Relaxed surfaces of Ni3In3Ga4 (Im-3m)

Miller indices refer to the conventional cell with roughly a = 8.8 Å. A slab's termination, or an adsorbate's site, needn't be the most stable one. Unless it was free, the lattice is the bulk crystal's, which may come from another functional.

A (111) slab (32 Ga, 24 In and 24 Ni atoms), relaxed in r2SCAN:
80
Lattice="12.3426 0 0 6.1713 10.689 0 0 0 24.1712" pbc="T T F"
Ga 0 0 7.787
In 4.513 0.752 8.14
In 7.829 0.752 8.14
Ni 2.018 1.165 8.113
Ni 10.324 1.165 8.113
In 2.908 3.533 8.14
In 9.435 3.533 8.14
Ga 12.343 4.976 8.141
In 4.566 6.404 8.14
In 7.777 6.404 8.14
Ga 10.481 8.201 8.141
Ga 14.205 8.201 8.141
Ni 6.171 8.359 8.113
Ga 12.343 2.4 8.754
Ni 10.235 5.909 8.797
Ni 14.451 5.909 8.797
Ga 8.25 9.489 8.754
Ga 16.435 9.489 8.754
Ni 12.343 9.56 8.797
Ga 12.343 7.126 9.646
Ga 6.171 3.563 9.75
Ni 6.171 1.205 10.288
Ni 4.129 4.742 10.288
Ni 8.213 4.742 10.288
Ga 1.945 1.123 10.491
Ga 10.397 1.123 10.491
Ga 6.171 8.443 10.491
In 10.745 4.416 10.845
In 13.94 4.416 10.845
In 9.197 7.098 10.845
In 15.489 7.098 10.845
In 10.794 9.865 10.845
In 13.891 9.865 10.845
Ga 4.224 2.439 11.274
Ga 8.119 2.439 11.274
Ni 12.343 2.41 11.272
Ga 6.171 5.811 11.274
Ni 8.258 9.484 11.272
Ni 16.427 9.484 11.272
Ga 0 0 11.971
Ga 12.343 7.126 12.2
Ga 6.171 1.315 12.897
Ga 4.224 4.687 12.897
Ga 8.119 4.687 12.897
Ni 12.343 4.716 12.899
Ni 10.256 8.331 12.899
Ni 14.429 8.331 12.899
In 3.146 0.029 13.327
In 9.197 0.029 13.327
In 1.598 2.71 13.327
In 10.745 2.71 13.327
In 4.623 7.95 13.327
In 7.72 7.95 13.327
Ga 10.397 6.003 13.68
Ga 14.288 6.003 13.68
Ga 12.343 9.372 13.68
Ni 4.129 2.384 13.883
Ni 8.213 2.384 13.883
Ni 6.171 5.921 13.883
Ga 6.171 3.563 14.421
Ga 0 0 14.526
Ni 2.108 1.217 15.374
Ni 10.235 1.217 15.374
Ga 12.343 4.726 15.418
Ni 6.171 8.255 15.374
Ga 10.264 8.326 15.418
Ga 14.421 8.326 15.418
In 4.566 0.722 16.031
In 7.777 0.722 16.031
Ga 12.343 2.15 16.031
In 2.908 3.593 16.031
In 9.435 3.593 16.031
In 4.513 6.374 16.031
In 7.829 6.374 16.031
Ga 8.033 9.614 16.031
Ga 16.652 9.614 16.031
Ni 10.324 5.961 16.058
Ni 14.361 5.961 16.058
Ni 12.343 9.456 16.058
Ga 12.343 7.126 16.385

A (111) slab with CO2H added as an adsorbate (1 C, 32 Ga, 1 H, 24 In, 24 Ni and 2 O atoms), relaxed in r2SCAN with the first 40 atoms held:
84
Lattice="12.3426 0 0 6.1713 10.689 0 0 0 24.1712" pbc="T T F"
Ga 0 0 6.537
In 4.513 0.752 6.89
In 7.829 0.752 6.89
Ni 2.018 1.165 6.863
Ni 10.324 1.165 6.863
In 2.908 3.533 6.89
In 9.435 3.533 6.89
Ga 12.343 4.976 6.891
In 4.566 6.404 6.89
In 7.777 6.404 6.89
Ga 10.481 8.201 6.891
Ga 14.205 8.201 6.891
Ni 6.171 8.359 6.863
Ga 12.343 2.4 7.504
Ni 10.235 5.909 7.547
Ni 14.451 5.909 7.547
Ga 8.25 9.489 7.504
Ga 16.435 9.489 7.504
Ni 12.343 9.56 7.547
Ga 12.343 7.126 8.396
Ga 6.171 3.563 8.5
Ni 6.171 1.205 9.038
Ni 4.129 4.742 9.038
Ni 8.213 4.742 9.038
Ga 1.945 1.123 9.241
Ga 10.397 1.123 9.241
Ga 6.171 8.443 9.241
In 10.745 4.416 9.595
In 13.94 4.416 9.595
In 9.197 7.098 9.595
In 15.489 7.098 9.595
In 10.794 9.865 9.595
In 13.891 9.865 9.595
Ga 4.224 2.439 10.024
Ga 8.119 2.439 10.024
Ni 12.343 2.41 10.022
Ga 6.171 5.811 10.024
Ni 8.258 9.484 10.022
Ni 16.427 9.484 10.022
Ga 0 0 10.721
Ga 12.38 7.104 10.982
Ga 6.168 1.315 11.64
Ga 4.205 4.698 11.629
Ga 8.116 4.69 11.64
Ni 12.347 4.725 11.655
Ni 10.264 8.326 11.665
Ni 14.424 8.322 11.655
In 3.132 0.031 12.075
In 9.191 0.022 12.074
In 1.599 2.727 12.071
In 10.747 2.718 12.073
In 4.609 7.941 12.071
In 7.71 7.961 12.075
Ga 10.396 6.002 12.424
Ga 12.343 9.374 12.424
Ni 4.127 2.382 12.619
Ni 8.209 2.386 12.617
Ni 6.172 5.924 12.619
Ga 14.313 5.988 12.589
Ga 6.16 3.57 13.146
Ga 12.317 0.015 13.285
Ni 2.09 1.234 14.116
Ni 10.223 1.224 14.112
Ni 6.147 8.262 14.117
Ga 12.339 4.814 14.164
Ga 10.265 8.326 14.18
Ga 14.343 8.286 14.164
In 4.544 0.731 14.773
In 7.771 0.721 14.768
Ga 12.331 2.201 14.751
In 2.904 3.608 14.784
In 9.432 3.599 14.767
Ni 10.293 5.97 14.802
In 4.499 6.372 14.786
In 7.81 6.388 14.773
Ni 12.32 9.479 14.802
Ga 8.009 9.628 14.775
Ga 16.602 9.599 14.751
Ni 14.366 5.958 15.054
Ga 12.282 7.161 15.353
C 13.952 6.197 16.89
O 12.892 6.815 17.242
O 14.702 5.761 17.907
H 14.251 6.021 18.732

A (111) slab with CO2H added as an adsorbate (1 C, 32 Ga, 1 H, 24 In, 24 Ni and 2 O atoms), relaxed in r2SCAN with the first 40 atoms held:
84
Lattice="12.3426 0 0 6.1713 10.689 0 0 0 24.1712" pbc="T T F"
Ga 0 0 6.537
In 4.513 0.752 6.89
In 7.829 0.752 6.89
Ni 2.018 1.165 6.863
Ni 10.324 1.165 6.863
In 2.908 3.533 6.89
In 9.435 3.533 6.89
Ga 12.343 4.976 6.891
In 4.566 6.404 6.89
In 7.777 6.404 6.89
Ga 10.481 8.201 6.891
Ga 14.205 8.201 6.891
Ni 6.171 8.359 6.863
Ga 12.343 2.4 7.504
Ni 10.235 5.909 7.547
Ni 14.451 5.909 7.547
Ga 8.25 9.489 7.504
Ga 16.435 9.489 7.504
Ni 12.343 9.56 7.547
Ga 12.343 7.126 8.396
Ga 6.171 3.563 8.5
Ni 6.171 1.205 9.038
Ni 4.129 4.742 9.038
Ni 8.213 4.742 9.038
Ga 1.945 1.123 9.241
Ga 10.397 1.123 9.241
Ga 6.171 8.443 9.241
In 10.745 4.416 9.595
In 13.94 4.416 9.595
In 9.197 7.098 9.595
In 15.489 7.098 9.595
In 10.794 9.865 9.595
In 13.891 9.865 9.595
Ga 4.224 2.439 10.024
Ga 8.119 2.439 10.024
Ni 12.343 2.41 10.022
Ga 6.171 5.811 10.024
Ni 8.258 9.484 10.022
Ni 16.427 9.484 10.022
Ga 0 0 10.721
Ga 12.3 7.134 11.006
Ga 6.176 1.297 11.633
Ga 4.227 4.686 11.636
Ga 8.149 4.701 11.646
Ni 14.407 8.324 11.645
Ni 12.33 4.725 11.671
Ni 10.257 8.317 11.655
In 3.17 0.018 12.072
In 9.181 0.018 12.077
In 1.594 2.694 12.067
In 10.744 2.698 12.061
In 4.612 7.955 12.08
In 7.721 7.951 12.06
Ga 14.286 5.988 12.413
Ni 4.134 2.386 12.623
Ni 8.217 2.378 12.636
Ni 6.167 5.918 12.617
Ga 10.374 5.978 12.613
Ga 12.33 9.39 12.57
Ga 6.181 3.56 13.14
Ga 6.192 10.676 13.283
Ni 2.132 1.207 14.11
Ni 10.239 1.2 14.116
Ni 6.178 8.26 14.114
Ga 10.34 8.259 14.136
Ga 14.362 8.27 14.108
Ga 12.34 4.749 14.188
In 7.828 6.377 14.733
Ga 8.099 9.581 14.739
In 4.589 0.725 14.794
In 7.772 0.717 14.797
Ga 12.355 2.143 14.762
In 2.895 3.593 14.764
In 9.48 3.576 14.766
Ni 14.351 5.954 14.808
In 4.5 6.396 14.776
Ga 16.638 9.602 14.771
Ni 12.347 9.455 14.981
Ni 10.301 5.949 15.162
Ga 12.364 7.09 15.427
O 12.381 8.424 16.792
C 10.24 5.981 16.919
H 13.248 8.537 17.194
O 10.173 5.989 18.065

A (111) slab with CO2H added as an adsorbate (1 C, 32 Ga, 1 H, 24 In, 24 Ni and 2 O atoms), relaxed in r2SCAN with the first 40 atoms held:
84
Lattice="12.3426 0 0 6.1713 10.689 0 0 0 24.1712" pbc="T T F"
Ga 0 0 6.537
In 4.513 0.752 6.89
In 7.829 0.752 6.89
Ni 2.018 1.165 6.863
Ni 10.324 1.165 6.863
In 2.908 3.533 6.89
In 9.435 3.533 6.89
Ga 12.343 4.976 6.891
In 4.566 6.404 6.89
In 7.777 6.404 6.89
Ga 10.481 8.201 6.891
Ga 14.205 8.201 6.891
Ni 6.171 8.359 6.863
Ga 12.343 2.4 7.504
Ni 10.235 5.909 7.547
Ni 14.451 5.909 7.547
Ga 8.25 9.489 7.504
Ga 16.435 9.489 7.504
Ni 12.343 9.56 7.547
Ga 12.343 7.126 8.396
Ga 6.171 3.563 8.5
Ni 6.171 1.205 9.038
Ni 4.129 4.742 9.038
Ni 8.213 4.742 9.038
Ga 1.945 1.123 9.241
Ga 10.397 1.123 9.241
Ga 6.171 8.443 9.241
In 10.745 4.416 9.595
In 13.94 4.416 9.595
In 9.197 7.098 9.595
In 15.489 7.098 9.595
In 10.794 9.865 9.595
In 13.891 9.865 9.595
Ga 4.224 2.439 10.024
Ga 8.119 2.439 10.024
Ni 12.343 2.41 10.022
Ga 6.171 5.811 10.024
Ni 8.258 9.484 10.022
Ni 16.427 9.484 10.022
Ga 0 0 10.721
Ga 12.343 7.134 10.953
Ga 6.171 1.304 11.648
Ga 4.22 4.683 11.644
Ga 8.123 4.683 11.644
Ni 12.343 4.719 11.649
Ni 10.257 8.336 11.667
Ni 14.428 8.336 11.667
In 3.139 0.015 12.089
In 9.203 0.015 12.089
In 1.595 2.705 12.07
In 10.747 2.705 12.07
In 4.611 7.946 12.061
In 7.732 7.946 12.061
Ga 10.398 6.01 12.428
Ga 14.287 6.01 12.428
Ga 12.343 9.374 12.438
Ni 4.123 2.379 12.63
Ni 8.219 2.379 12.63
Ni 6.171 5.918 12.617
Ga 6.171 3.556 13.144
Ga 6.171 10.667 13.273
Ni 6.171 8.22 14.043
Ni 2.1 1.214 14.114
Ni 10.243 1.214 14.114
Ga 12.343 4.736 14.16
Ga 10.192 8.379 14.214
Ga 14.493 8.379 14.214
In 4.548 0.717 14.781
In 7.795 0.717 14.781
Ga 12.343 2.149 14.77
In 2.901 3.6 14.768
In 9.442 3.6 14.768
Ni 10.324 5.98 14.802
Ni 14.361 5.98 14.802
In 4.509 6.386 14.756
In 7.833 6.386 14.756
Ni 12.343 9.473 14.811
Ga 7.853 9.676 15.018
Ga 16.832 9.676 15.018
Ga 12.343 7.154 15.067
O 7.308 9.782 16.957
O 17.377 9.782 16.957
C 6.171 9.74 17.496
H 6.171 9.665 18.594
